Relaxed point defects in CoNi3La8O16 (P2/m)

Each is one defect in a periodic cell, named by the atoms that it adds and removes. Nearby atoms may have rearranged, and its site needn't be the most stable one. Unless it was free, the lattice is the bulk crystal's, which may come from another functional.

One interstitial O atom (CoLa8Ni3O17, net moment 1 μB), relaxed in r2SCAN+U with the lattice free:
29
Lattice="-0.0062 -0.0179 12.5518 0.0037 -5.5735 -12.5436 5.6309 0.0205 -12.5498" pbc="T T T"
O 4.23 -4.168 -18.539
O 5.3 -5.384 -14.857
La 2.923 -5.551 -14.318
La 5.567 -2.829 -14.289
O 4.29 -4.103 -12.366
La 2.687 -5.434 -10.95
O 2.432 -3.007 -10.356
O 3.64 -0.792 -8.987
O 5.371 -3.105 -8.499
O 2.861 -5.321 -8.331
La 0.04 -5.521 -7.969
La 2.898 -2.847 -7.972
O 1.427 -4.19 -6.258
Ni 0.012 -2.8 -6.239
O 4.235 -1.39 -6.204
Ni 2.821 -0.004 -6.148
La 2.753 -2.737 -4.556
O 2.553 -0.186 -4.051
O 0.298 -2.592 -4.047
O 3.125 -2.888 -2.255
O 1.403 -1.396 -0.27
O 1.431 -4.203 -0.242
Ni 2.819 -2.781 -0.054
Co 0.004 -5.58 -0.049
O 4.19 -1.34 0.086
La 0.082 -2.675 1.745
O 0.458 -0.253 2.267
O 1.422 -1.426 6.03
La 0.057 -0.081 7.974
